Relaxed surfaces of VP (I41md)

Miller indices refer to the conventional cell with roughly a = 3.2 Å, c = 10.8 Å. A slab's termination, or an adsorbate's site, needn't be the most stable one. Unless it was free, the lattice is the bulk crystal's, which may come from another functional.

A (103) slab (14 P and 14 V atoms), relaxed in r2SCAN with the first 12 atoms held:
28
Lattice="3.1543 0 0 -1.5772 7.1017 0 0 0 29.8577" pbc="T T F"
V 0 4.87 11.985
V 1.577 0.794 12.573
P 1.577 3.17 12.581
P 1.577 6.195 13.169
V 0 2.768 14.337
P 1.577 1.068 14.933
V 0 5.794 14.925
P 1.577 4.094 15.521
V 0 0.667 16.689
V 0 3.692 17.277
P 0 6.068 17.285
P 1.577 1.992 17.873
P 0 0.049 7.537
V 1.577 1.764 7.882
V 1.577 4.947 8.032
P 0 3.375 8.301
V 0 6.936 9.533
V 1.577 2.833 10.211
P 1.577 5.254 10.261
P 0 1.151 10.792
V 1.577 5.667 19.038
V 0 1.614 19.636
P 0 3.968 19.662
P 0 7.018 20.143
V 1.577 3.565 21.441
V 1.577 6.58 21.821
P 0 1.832 22.035
P 0 5.045 22.565

A (103) slab (28 P and 28 V atoms), relaxed in r2SCAN with the first 26 atoms held:
56
Lattice="6.3087 0 0 -1.5772 7.1017 0 0 0 31.0259" pbc="T T F"
P 1.577 6.195 11.985
P 4.732 6.195 11.985
V 0 2.768 13.153
V 3.154 2.768 13.153
P 1.577 1.068 13.749
P 4.732 1.068 13.749
V 0 5.794 13.741
V 3.154 5.794 13.741
P 1.577 4.094 14.337
P 4.732 4.094 14.337
V 0 0.667 15.505
V 3.154 0.667 15.505
V 0 3.692 16.093
V 3.154 3.692 16.093
P 0 6.068 16.101
P 3.154 6.068 16.101
P 1.577 1.992 16.689
P 4.732 1.992 16.689
V 1.577 5.667 17.857
V 4.732 5.667 17.857
V 0 1.591 18.445
V 3.154 1.591 18.445
P 0 3.967 18.453
P 3.154 3.967 18.453
P 0 6.992 19.041
P 3.154 6.992 19.041
P -0.006 1.572 7.583
V -0.091 7.017 8.593
V 3.242 7.001 8.599
P 1.568 5.219 8.813
P 4.737 5.18 8.839
V 1.419 2.847 9.111
V 4.884 2.825 9.115
P 3.15 1.277 9.56
P 0 1.126 9.873
V 0.005 4.889 10.717
V 3.148 4.914 10.732
V 1.628 0.812 11.424
V 4.678 0.809 11.421
P 1.582 3.213 11.397
P 4.727 3.213 11.4
V 1.576 3.556 20.187
V 4.732 3.561 20.193
P 0.004 1.849 20.781
V 1.584 6.63 20.833
V 4.724 6.606 20.793
P 3.176 1.878 20.924
P 0.005 4.921 21.302
P 3.131 4.885 21.36
V 1.497 1.428 22.556
V 4.859 1.377 22.57
V 4.749 4.434 22.918
V 1.519 4.566 22.966
P -1.485 6.755 23.177
P 1.553 6.945 23.245
P 0.023 2.93 23.715

A (112) slab (14 P and 14 V atoms), relaxed in r2SCAN with the first 12 atoms held:
28
Lattice="4.4609 0 0 0 5.7464 0 0 0 27.2315" pbc="T T F"
P 0 2.343 11.391
P 3.346 5.216 11.391
V 1.115 0.272 11.729
V 2.23 3.145 11.729
P 2.23 1.477 13.447
P 1.115 4.35 13.447
V 0 2.28 13.785
V 3.346 5.153 13.785
P 0 0.611 15.502
P 3.346 3.485 15.502
V 2.23 1.414 15.84
V 1.115 4.287 15.84
P 3.289 1.177 7.208
P 0.057 4.051 7.208
V 1.091 1.992 7.706
V 2.254 4.865 7.706
P 1.124 0.322 9.331
P 2.222 3.195 9.331
V 3.355 1.134 9.655
V 4.451 4.007 9.655
P 1.096 2.625 17.516
P 2.25 5.498 17.516
V 0.006 0.558 17.944
V 3.339 3.431 17.944
P 3.286 1.758 19.818
V 1.068 2.517 19.755
P 0.06 4.631 19.818
V 2.278 5.39 19.755

A (101) slab (10 P and 10 V atoms), relaxed in r2SCAN with the first 8 atoms held:
20
Lattice="3.1543 0 0 -1.5772 5.5258 0 0 0 28.9199" pbc="T T F"
V 1.577 0.733 12.063
P 0 2.436 12.57
P 1.577 4.974 13.326
V 1.577 2.821 14.331
V 0 5.359 15.086
P 0 1.536 15.594
P 1.577 4.074 16.349
V 1.577 1.92 17.354
P 1.577 0.366 7.139
V 1.577 4.65 8.366
V 1.577 1.573 9.07
P 0 3.281 9.489
P 0 0.375 10.303
V 1.577 3.709 11.289
V 0 4.435 18.112
P 0 0.615 18.567
P 1.577 3.151 19.409
V 1.577 0.972 20.302
V 0 3.662 21.044
P 1.577 5.303 21.548

A (110) slab (14 P and 14 V atoms), relaxed in r2SCAN:
28
Lattice="4.4609 0 0 -2.2305 5.2959 0 0 0 29.058" pbc="T T F"
P 1.117 1.702 7.217
V -1.074 2.555 7.471
P -0.005 4.525 8.185
V -0.003 0.038 8.498
V 1.125 2.646 9.486
P 3.375 1.785 9.572
P 2.215 4.409 10.632
V -0.012 5.28 10.594
P 1.103 1.77 11.734
V 3.334 2.653 11.76
P -0.004 4.432 12.846
V 2.226 5.294 12.857
P 3.338 1.773 13.98
V 1.109 2.646 13.967
P 2.223 4.421 15.078
V -0.007 5.294 15.091
P 1.111 1.784 16.212
V 3.341 2.646 16.201
V 4.449 0.005 17.298
P -0.012 4.418 17.324
P 3.33 1.761 18.426
V 1.103 2.632 18.464
P 2.26 4.433 19.486
V 0.01 5.294 19.572
V -1.118 2.686 20.56
P 1.11 1.877 20.873
V -2.189 5.203 21.587
P 0.001 4.35 21.841

A (001) slab (6 P and 6 V atoms), relaxed in r2SCAN with the first 4 atoms held:
12
Lattice="3.1543 0 0 0 3.1543 0 0 0 28.6705" pbc="T T F"
P 1.577 1.577 12.576
V 0 0 13.447
P 1.577 0 15.224
V 0 1.577 16.095
P 0 0 7.24
V 1.577 1.577 8.121
P 0 1.577 9.914
V 1.577 0 10.802
P 0 0 17.878
V 1.577 1.577 18.754
P 0 1.577 20.573
V 1.577 0 21.25

A (105) slab (14 P and 14 V atoms), relaxed in r2SCAN with the first 12 atoms held:
28
Lattice="3.1543 0 0 -1.5772 9.4991 0 0 0 25.7076" pbc="T T F"
V 1.577 4.26 10.797
P 0 2.465 10.954
V 0 8.354 11.237
P 1.577 6.56 11.393
V 1.577 1.641 12.556
P 1.577 9.345 12.712
V 0 5.736 12.995
P 1.577 3.941 13.152
V 0 8.521 14.314
P 1.577 6.727 14.471
V 0 3.117 14.754
P 1.577 1.322 14.91
P 0 7.669 7.316
V 1.577 9.297 7.434
P 0 2.113 7.494
V 1.577 3.727 8.234
V 1.577 6.897 9.022
P 0 5.162 9.177
V 1.577 1.49 9.389
P 1.577 9.193 9.677
V 0 5.926 16.113
P 1.577 4.144 16.172
V 0 0.55 16.534
P 0 8.219 16.726
V 0 3.301 17.687
P 1.577 1.62 18.02
V 1.577 7.23 18.136
P 0 5.537 18.51

A (114) slab (28 P and 28 V atoms), relaxed in r2SCAN with the first 20 atoms held:
56
Lattice="4.4609 0 0 0 13.8487 0 0 0 26.5014" pbc="T T F"
V 1.115 6.791 11.545
V 3.346 13.715 11.545
P 2.23 1.944 11.837
P 0 8.869 11.837
V 0 2.61 12.398
V 2.23 9.535 12.398
P 1.115 4.688 12.69
P 3.346 11.612 12.69
V 3.346 5.354 13.251
V 1.115 12.278 13.251
P 0 0.507 13.543
P 2.23 7.432 13.543
V 2.23 1.173 14.104
V 0 8.098 14.104
P 3.346 3.251 14.396
P 1.115 10.175 14.396
V 1.115 3.917 14.957
V 3.346 10.841 14.957
P 0 5.995 15.249
P 2.23 12.919 15.249
P 1.068 2.356 7.464
P 3.371 9.618 7.589
V 0.572 0.096 7.742
V 3.327 2.68 8.226
V 1.147 9.607 8.273
P 4.441 11.677 8.27
P 2.286 4.826 8.356
V 2.204 12.315 8.996
V 4.456 5.4 9.059
P 3.312 0.546 9.226
P 1.12 7.463 9.19
V 1.113 1.276 9.796
V 3.372 8.287 9.803
P 4.432 3.363 10.142
P 2.216 10.291 10.204
V 2.228 4.062 10.678
V 0.001 10.965 10.68
P 3.355 6.151 10.961
P 1.115 13.028 10.984
V 4.451 13.585 15.84
V 2.167 6.648 15.852
P 3.234 8.732 16.023
P 1.094 1.817 16.069
V 1.016 9.332 16.536
V 3.38 2.504 16.708
P 2.193 4.569 17.011
P 0.217 11.469 16.952
V 4.427 5.289 17.46
V 2.47 11.975 17.518
P 3.208 0.344 17.976
V 0.945 1.132 18.197
P 0.813 7.497 18.198
V 3.009 8.342 18.247
P 0.512 3.316 18.525
V 0.629 9.962 18.762
P 2.837 10.397 19.403

A (102) slab (16 P and 16 V atoms), relaxed in r2SCAN with the first 12 atoms held:
32
Lattice="3.1543 0 0 0 12.3282 0 0 0 25.4002" pbc="T T F"
P 0 0.57 11.345
P 0 9.816 11.345
V 0 4.4 11.791
V 0 7.482 11.791
P 1.577 2.845 12.7
P 1.577 5.927 12.7
V 1.577 0.511 13.146
V 1.577 9.757 13.146
P 0 8.202 14.055
P 0 11.284 14.055
V 0 2.786 14.501
V 0 5.868 14.501
P 0 5.342 6.907
V 1.577 3.85 7.795
V 1.577 0.57 8.314
P 0 11.137 8.388
P 0 2.251 8.519
V 0 5.967 9.101
V 0 8.993 9.234
P 1.577 4.499 10.002
P 1.577 7.506 9.954
V 1.577 11.348 10.347
V 1.577 2.111 10.4
P 1.577 4.313 15.344
P 1.577 1.227 15.432
V 1.577 11.225 15.801
V 1.577 8.137 15.897
P 0 9.794 16.721
P 0 6.538 16.816
V 0 1.307 17.121
V 0 4.166 17.07
P 1.577 2.764 18.09

A (107) slab (16 P and 16 V atoms), relaxed in r2SCAN with the first 12 atoms held:
32
Lattice="3.1543 0 0 -1.5772 12.2447 0 0 0 25.236" pbc="T T F"
P 1.577 0.213 11.032
V 0 2.012 11.135
P 1.577 5.625 11.373
V 0 7.423 11.476
P 0 9.614 12.396
V 1.577 11.413 12.499
P 1.577 2.781 12.737
V 0 4.579 12.84
P 0 6.77 13.76
V 1.577 8.568 13.863
P 0 12.181 14.101
V 0 1.735 14.204
P 0 1.869 7.205
V 1.577 3.463 7.499
P 1.577 5.743 7.907
P 1.577 11.269 8.544
V 1.577 0.783 8.743
V 0 7.232 8.893
P 1.577 3.02 9.696
V 0 4.851 9.688
P 1.577 8.554 10
V 0 10.318 10.095
P 0 3.919 15.135
V 1.577 5.748 15.23
P 0 9.361 15.414
V 1.577 11.135 15.675
V 1.577 2.803 16.417
P 0 1.16 16.634
V 1.577 8.262 16.753
P 0 6.556 16.861
V 0 11.965 17.616
P 1.577 10.278 18
